Relaxed surfaces of Ni2N (P4/mmm)

Miller indices refer to the conventional cell with roughly a = 2.8 Å, c = 3.6 Å. A slab's termination, or an adsorbate's site, needn't be the most stable one. Unless it was free, the lattice is the bulk crystal's, which may come from another functional.

A (110) slab with C added as an adsorbate (1 C, 20 N and 40 Ni atoms), relaxed in RPBE with the first 36 atoms held:
61
Lattice="0 8.0376 0 -7.3368 -4.0188 0 0 0 22.0176" pbc="T T F"
N -5.503 0 5.669
N -1.834 0 5.669
N -5.503 4.019 5.669
N -1.834 4.019 5.669
Ni -5.503 -2.009 5.804
Ni -3.668 0 5.772
Ni 0 0 5.772
Ni -5.503 2.009 5.804
Ni -1.834 2.009 5.804
Ni -3.668 4.019 5.772
Ni 0 4.019 5.772
Ni -1.834 6.028 5.804
N -5.503 -2.009 7.747
Ni -5.503 0 7.72
Ni -1.834 0 7.72
N -5.503 2.009 7.747
N -1.834 2.009 7.747
Ni -5.503 4.019 7.72
Ni -1.834 4.019 7.72
N -1.834 6.028 7.747
Ni -3.668 -2.009 7.756
Ni -3.668 2.009 7.756
Ni 0 2.009 7.756
Ni 0 6.028 7.756
Ni -5.503 -2.009 9.759
N -5.503 0 9.759
Ni -3.668 0 9.759
N -1.834 0 9.759
Ni 0 0 9.759
Ni -5.503 2.009 9.759
Ni -1.834 2.009 9.759
N -5.503 4.019 9.759
Ni -3.668 4.019 9.759
N -1.834 4.019 9.759
Ni 0 4.019 9.759
Ni -1.834 6.028 9.759
N -5.479 2.009 11.722
Ni 0 2.009 11.688
N -1.858 6.028 11.722
N -5.509 -2.009 11.767
Ni -3.675 -2.009 11.82
Ni -5.493 -0.009 11.806
Ni -1.844 0.009 11.806
Ni -3.662 2.009 11.82
N -1.828 2.009 11.767
Ni -5.493 4.028 11.806
Ni -1.844 4.01 11.806
Ni 0 6.028 11.825
Ni -3.668 0 13.686
Ni -3.668 4.019 13.686
Ni -5.627 -2.009 13.757
N -5.468 -0.087 13.827
N -1.869 0.087 13.827
Ni -1.71 2.009 13.757
N -1.869 3.932 13.827
N -5.468 4.105 13.827
Ni -5.519 2.009 13.858
Ni 0 4.176 13.901
Ni -1.818 6.028 13.858
C 0 6.028 13.904
Ni 0 7.88 13.901

A (110) slab with C added as an adsorbate (1 C, 20 N and 40 Ni atoms), relaxed in RPBE with the first 36 atoms held:
61
Lattice="0 8.0376 0 -7.3368 -4.0188 0 0 0 22.0176" pbc="T T F"
N -5.503 0 5.669
N -1.834 0 5.669
N -5.503 4.019 5.669
N -1.834 4.019 5.669
Ni -5.503 -2.009 5.804
Ni -3.668 0 5.772
Ni 0 0 5.772
Ni -5.503 2.009 5.804
Ni -1.834 2.009 5.804
Ni -3.668 4.019 5.772
Ni 0 4.019 5.772
Ni -1.834 6.028 5.804
N -5.503 -2.009 7.747
Ni -5.503 0 7.72
Ni -1.834 0 7.72
N -5.503 2.009 7.747
N -1.834 2.009 7.747
Ni -5.503 4.019 7.72
Ni -1.834 4.019 7.72
N -1.834 6.028 7.747
Ni -3.668 -2.009 7.756
Ni -3.668 2.009 7.756
Ni 0 2.009 7.756
Ni 0 6.028 7.756
Ni -5.503 -2.009 9.759
N -5.503 0 9.759
Ni -3.668 0 9.759
N -1.834 0 9.759
Ni 0 0 9.759
Ni -5.503 2.009 9.759
Ni -1.834 2.009 9.759
N -5.503 4.019 9.759
Ni -3.668 4.019 9.759
N -1.834 4.019 9.759
Ni 0 4.019 9.759
Ni -1.834 6.028 9.759
Ni -7.328 1.985 11.732
Ni -3.665 1.983 11.734
N -5.513 -2.015 11.78
Ni -3.678 -2.006 11.774
Ni -5.428 -0.015 11.796
Ni -1.819 -0.015 11.784
N -5.495 1.999 11.765
N -1.837 1.962 11.814
Ni -0.01 1.998 11.77
Ni -5.543 4.005 11.782
Ni -1.854 4.028 11.807
N -1.839 6.063 11.765
Ni -5.575 -2.021 13.722
Ni -5.436 1.995 13.707
Ni -1.923 2.149 13.743
Ni -7.295 3.808 13.722
Ni -0.012 4.045 13.693
Ni -3.682 4.142 13.725
Ni -1.787 6.052 13.719
N -5.542 -0.015 13.816
Ni -3.74 -0.006 13.842
N -5.494 4.018 13.813
N -1.848 4.082 13.841
C -1.664 -0.148 14.525
N -2.387 0.699 15.099

A (110) slab (20 N and 40 Ni atoms), relaxed in RPBE with the first 36 atoms held:
60
Lattice="0 8.0376 0 -7.3368 -4.0188 0 0 0 22.0176" pbc="T T F"
N -5.503 0 5.669
N -1.834 0 5.669
N -5.503 4.019 5.669
N -1.834 4.019 5.669
Ni -5.503 -2.009 5.804
Ni -3.668 0 5.772
Ni 0 0 5.772
Ni -5.503 2.009 5.804
Ni -1.834 2.009 5.804
Ni -3.668 4.019 5.772
Ni 0 4.019 5.772
Ni -1.834 6.028 5.804
N -5.503 -2.009 7.747
Ni -5.503 0 7.72
Ni -1.834 0 7.72
N -5.503 2.009 7.747
N -1.834 2.009 7.747
Ni -5.503 4.019 7.72
Ni -1.834 4.019 7.72
N -1.834 6.028 7.747
Ni -3.668 -2.009 7.756
Ni -3.668 2.009 7.756
Ni 0 2.009 7.756
Ni 0 6.028 7.756
Ni -5.503 -2.009 9.759
N -5.503 0 9.759
Ni -3.668 0 9.759
N -1.834 0 9.759
Ni 0 0 9.759
Ni -5.503 2.009 9.759
Ni -1.834 2.009 9.759
N -5.503 4.019 9.759
Ni -3.668 4.019 9.759
N -1.834 4.019 9.759
Ni 0 4.019 9.759
Ni -1.834 6.028 9.759
N -5.506 -2.006 11.77
Ni -3.672 -2.007 11.765
Ni -5.501 0.003 11.797
Ni -1.84 0.004 11.796
N -5.506 2.013 11.771
Ni -3.671 2.013 11.765
N -1.837 2.011 11.771
Ni -0.003 2.013 11.757
Ni -5.508 4.022 11.797
Ni -1.839 4.022 11.799
N -1.837 6.031 11.77
Ni -0.003 6.031 11.759
Ni -5.515 -2.007 13.715
Ni -3.671 0.003 13.749
Ni -0.004 0.005 13.748
Ni -5.516 2.013 13.715
Ni -1.826 2.015 13.714
Ni -3.672 4.025 13.747
Ni -0.002 4.022 13.746
Ni -1.831 6.032 13.714
N -5.505 0.004 13.848
N -1.838 0.001 13.847
N -5.506 4.023 13.848
N -1.838 4.021 13.847

A (110) slab with O added as an adsorbate (20 N, 40 Ni and 1 O atoms), relaxed in RPBE with the first 36 atoms held:
61
Lattice="0 8.0376 0 -7.3368 -4.0188 0 0 0 22.0176" pbc="T T F"
N -5.503 0 5.669
N -1.834 0 5.669
N -5.503 4.019 5.669
N -1.834 4.019 5.669
Ni -5.503 -2.009 5.804
Ni -3.668 0 5.772
Ni 0 0 5.772
Ni -5.503 2.009 5.804
Ni -1.834 2.009 5.804
Ni -3.668 4.019 5.772
Ni 0 4.019 5.772
Ni -1.834 6.028 5.804
N -5.503 -2.009 7.747
Ni -5.503 0 7.72
Ni -1.834 0 7.72
N -5.503 2.009 7.747
N -1.834 2.009 7.747
Ni -5.503 4.019 7.72
Ni -1.834 4.019 7.72
N -1.834 6.028 7.747
Ni -3.668 -2.009 7.756
Ni -3.668 2.009 7.756
Ni 0 2.009 7.756
Ni 0 6.028 7.756
Ni -5.503 -2.009 9.759
N -5.503 0 9.759
Ni -3.668 0 9.759
N -1.834 0 9.759
Ni 0 0 9.759
Ni -5.503 2.009 9.759
Ni -1.834 2.009 9.759
N -5.503 4.019 9.759
Ni -3.668 4.019 9.759
N -1.834 4.019 9.759
Ni 0 4.019 9.759
Ni -1.834 6.028 9.759
Ni 0 2.006 11.627
N -5.495 2.003 11.749
Ni 0 6.026 11.699
N -5.508 -2.025 11.79
Ni -5.451 -0.003 11.784
Ni -1.846 -0.018 11.824
N -1.829 1.995 11.79
Ni -5.491 4 11.824
Ni -1.885 4.016 11.784
N -1.842 6.022 11.75
Ni -3.656 1.991 11.856
Ni -3.681 6.009 11.855
Ni -3.692 -0.023 13.702
Ni -5.616 2.012 13.727
Ni -1.462 2.067 13.749
Ni -3.644 3.995 13.7
Ni 0 4.194 13.691
Ni -1.719 6.032 13.727
Ni -5.879 -1.949 13.751
N -1.876 -0.107 13.82
N -5.507 0.034 13.814
N -5.46 3.91 13.821
N -1.829 4.052 13.813
Ni -7.335 3.951 13.946
O -0.002 1.604 14.901

A (110) slab with O added as an adsorbate (20 N, 40 Ni and 1 O atoms), relaxed in RPBE with the first 36 atoms held:
61
Lattice="0 8.0376 0 -7.3368 -4.0188 0 0 0 22.0176" pbc="T T F"
N -5.503 0 5.669
N -1.834 0 5.669
N -5.503 4.019 5.669
N -1.834 4.019 5.669
Ni -5.503 -2.009 5.804
Ni -3.668 0 5.772
Ni 0 0 5.772
Ni -5.503 2.009 5.804
Ni -1.834 2.009 5.804
Ni -3.668 4.019 5.772
Ni 0 4.019 5.772
Ni -1.834 6.028 5.804
N -5.503 -2.009 7.747
Ni -5.503 0 7.72
Ni -1.834 0 7.72
N -5.503 2.009 7.747
N -1.834 2.009 7.747
Ni -5.503 4.019 7.72
Ni -1.834 4.019 7.72
N -1.834 6.028 7.747
Ni -3.668 -2.009 7.756
Ni -3.668 2.009 7.756
Ni 0 2.009 7.756
Ni 0 6.028 7.756
Ni -5.503 -2.009 9.759
N -5.503 0 9.759
Ni -3.668 0 9.759
N -1.834 0 9.759
Ni 0 0 9.759
Ni -5.503 2.009 9.759
Ni -1.834 2.009 9.759
N -5.503 4.019 9.759
Ni -3.668 4.019 9.759
N -1.834 4.019 9.759
Ni 0 4.019 9.759
Ni -1.834 6.028 9.759
Ni -3.668 -2.009 11.635
Ni -3.668 2.009 11.657
N -5.506 -2.009 11.759
Ni -5.509 0.006 11.816
Ni -1.828 0.006 11.816
N -5.502 2.009 11.761
N -1.835 2.009 11.761
Ni -5.509 4.012 11.816
Ni -1.828 4.012 11.816
N -1.831 6.028 11.759
Ni -7.334 -2.009 11.86
Ni -0.003 6.028 11.86
Ni -5.307 -2.009 13.715
Ni 0 0 13.693
Ni -5.276 2.009 13.733
Ni -2.061 2.009 13.733
Ni 0 4.019 13.693
Ni -2.03 6.028 13.715
N -5.525 0.068 13.834
N -1.811 0.068 13.834
N -5.525 3.951 13.834
N -1.811 3.951 13.834
Ni -3.668 -0.034 13.916
Ni -3.668 4.053 13.916
O -3.668 -2.009 14.768

A (110) slab with H added as an adsorbate (1 H, 20 N and 40 Ni atoms), relaxed in RPBE with the first 36 atoms held:
61
Lattice="0 8.0376 0 -7.3368 -4.0188 0 0 0 22.0176" pbc="T T F"
N -5.503 0 5.669
N -1.834 0 5.669
N -5.503 4.019 5.669
N -1.834 4.019 5.669
Ni -5.503 -2.009 5.804
Ni -3.668 0 5.772
Ni 0 0 5.772
Ni -5.503 2.009 5.804
Ni -1.834 2.009 5.804
Ni -3.668 4.019 5.772
Ni 0 4.019 5.772
Ni -1.834 6.028 5.804
N -5.503 -2.009 7.747
Ni -5.503 0 7.72
Ni -1.834 0 7.72
N -5.503 2.009 7.747
N -1.834 2.009 7.747
Ni -5.503 4.019 7.72
Ni -1.834 4.019 7.72
N -1.834 6.028 7.747
Ni -3.668 -2.009 7.756
Ni -3.668 2.009 7.756
Ni 0 2.009 7.756
Ni 0 6.028 7.756
Ni -5.503 -2.009 9.759
N -5.503 0 9.759
Ni -3.668 0 9.759
N -1.834 0 9.759
Ni 0 0 9.759
Ni -5.503 2.009 9.759
Ni -1.834 2.009 9.759
N -5.503 4.019 9.759
Ni -3.668 4.019 9.759
N -1.834 4.019 9.759
Ni 0 4.019 9.759
Ni -1.834 6.028 9.759
Ni -5.503 4.019 11.714
N -5.503 -2.045 11.804
Ni -5.503 0 11.807
Ni -1.81 0 11.793
N -5.503 2.045 11.804
Ni -3.669 2.017 11.774
N -1.834 2.009 11.768
Ni 0 2.001 11.774
Ni -1.858 4.019 11.793
Ni -3.669 6.02 11.774
N -1.834 6.028 11.768
Ni 0 6.036 11.774
Ni -5.503 -1.987 13.741
Ni -3.655 0 13.733
Ni -5.503 1.987 13.741
Ni -1.834 2.009 13.726
Ni -0.013 4.019 13.733
Ni -1.834 6.028 13.726
N -1.813 0 13.814
Ni -7.32 4.019 13.773
Ni -3.685 4.019 13.773
N -1.855 4.019 13.814
N -5.503 0 13.85
N -5.503 4.019 14.412
H -5.503 4.019 15.443

A (110) slab with H added as an adsorbate (1 H, 20 N and 40 Ni atoms), relaxed in RPBE with the first 36 atoms held:
61
Lattice="0 8.0376 0 -7.3368 -4.0188 0 0 0 22.0176" pbc="T T F"
N -5.503 0 5.669
N -1.834 0 5.669
N -5.503 4.019 5.669
N -1.834 4.019 5.669
Ni -5.503 -2.009 5.804
Ni -3.668 0 5.772
Ni 0 0 5.772
Ni -5.503 2.009 5.804
Ni -1.834 2.009 5.804
Ni -3.668 4.019 5.772
Ni 0 4.019 5.772
Ni -1.834 6.028 5.804
N -5.503 -2.009 7.747
Ni -5.503 0 7.72
Ni -1.834 0 7.72
N -5.503 2.009 7.747
N -1.834 2.009 7.747
Ni -5.503 4.019 7.72
Ni -1.834 4.019 7.72
N -1.834 6.028 7.747
Ni -3.668 -2.009 7.756
Ni -3.668 2.009 7.756
Ni 0 2.009 7.756
Ni 0 6.028 7.756
Ni -5.503 -2.009 9.759
N -5.503 0 9.759
Ni -3.668 0 9.759
N -1.834 0 9.759
Ni 0 0 9.759
Ni -5.503 2.009 9.759
Ni -1.834 2.009 9.759
N -5.503 4.019 9.759
Ni -3.668 4.019 9.759
N -1.834 4.019 9.759
Ni 0 4.019 9.759
Ni -1.834 6.028 9.759
Ni 0 2.009 11.659
Ni 0 6.028 11.674
N -5.501 -2.009 11.751
Ni -3.67 -2.009 11.843
Ni -5.49 -0.001 11.805
Ni -1.847 0.001 11.805
N -5.502 2.009 11.776
Ni -3.666 2.009 11.843
N -1.836 2.009 11.751
Ni -5.49 4.02 11.805
Ni -1.847 4.018 11.805
N -1.835 6.028 11.776
Ni -3.668 0 13.704
Ni -5.712 2.009 13.729
Ni -3.668 4.019 13.704
Ni -1.625 6.028 13.729
Ni -5.657 -2.009 13.763
N -5.49 0.026 13.835
N -1.847 -0.026 13.835
Ni 0 0.064 13.84
Ni -1.68 2.009 13.763
N -5.49 3.993 13.835
N -1.847 4.045 13.835
Ni 0 3.955 13.84
H 0 2.009 14.213

A (110) slab with S added as an adsorbate (20 N, 40 Ni and 1 S atoms), relaxed in RPBE with the first 36 atoms held:
61
Lattice="0 8.0376 0 -7.3368 -4.0188 0 0 0 22.0176" pbc="T T F"
N -5.503 0 5.669
N -1.834 0 5.669
N -5.503 4.019 5.669
N -1.834 4.019 5.669
Ni -5.503 -2.009 5.804
Ni -3.668 0 5.772
Ni 0 0 5.772
Ni -5.503 2.009 5.804
Ni -1.834 2.009 5.804
Ni -3.668 4.019 5.772
Ni 0 4.019 5.772
Ni -1.834 6.028 5.804
N -5.503 -2.009 7.747
Ni -5.503 0 7.72
Ni -1.834 0 7.72
N -5.503 2.009 7.747
N -1.834 2.009 7.747
Ni -5.503 4.019 7.72
Ni -1.834 4.019 7.72
N -1.834 6.028 7.747
Ni -3.668 -2.009 7.756
Ni -3.668 2.009 7.756
Ni 0 2.009 7.756
Ni 0 6.028 7.756
Ni -5.503 -2.009 9.759
N -5.503 0 9.759
Ni -3.668 0 9.759
N -1.834 0 9.759
Ni 0 0 9.759
Ni -5.503 2.009 9.759
Ni -1.834 2.009 9.759
N -5.503 4.019 9.759
Ni -3.668 4.019 9.759
N -1.834 4.019 9.759
Ni 0 4.019 9.759
Ni -1.834 6.028 9.759
Ni 0 2.009 11.687
Ni 0 6.028 11.663
N -5.5 -2.009 11.755
Ni -3.669 -2.009 11.839
Ni -5.504 0.006 11.815
Ni -1.833 -0.006 11.815
N -5.504 2.009 11.758
Ni -3.667 2.009 11.839
N -1.837 2.009 11.755
Ni -5.504 4.013 11.815
Ni -1.833 4.024 11.815
N -1.833 6.028 11.758
Ni -3.668 0 13.685
Ni -5.706 2.009 13.733
Ni -3.668 4.019 13.685
Ni -1.631 6.028 13.733
Ni -5.627 -2.009 13.757
N -1.859 -0.069 13.811
N -5.478 0.069 13.811
Ni -1.71 2.009 13.757
N -5.478 3.95 13.811
N -1.859 4.088 13.811
Ni 0 0.056 13.921
Ni 0 3.963 13.921
S 0 2.009 15.214
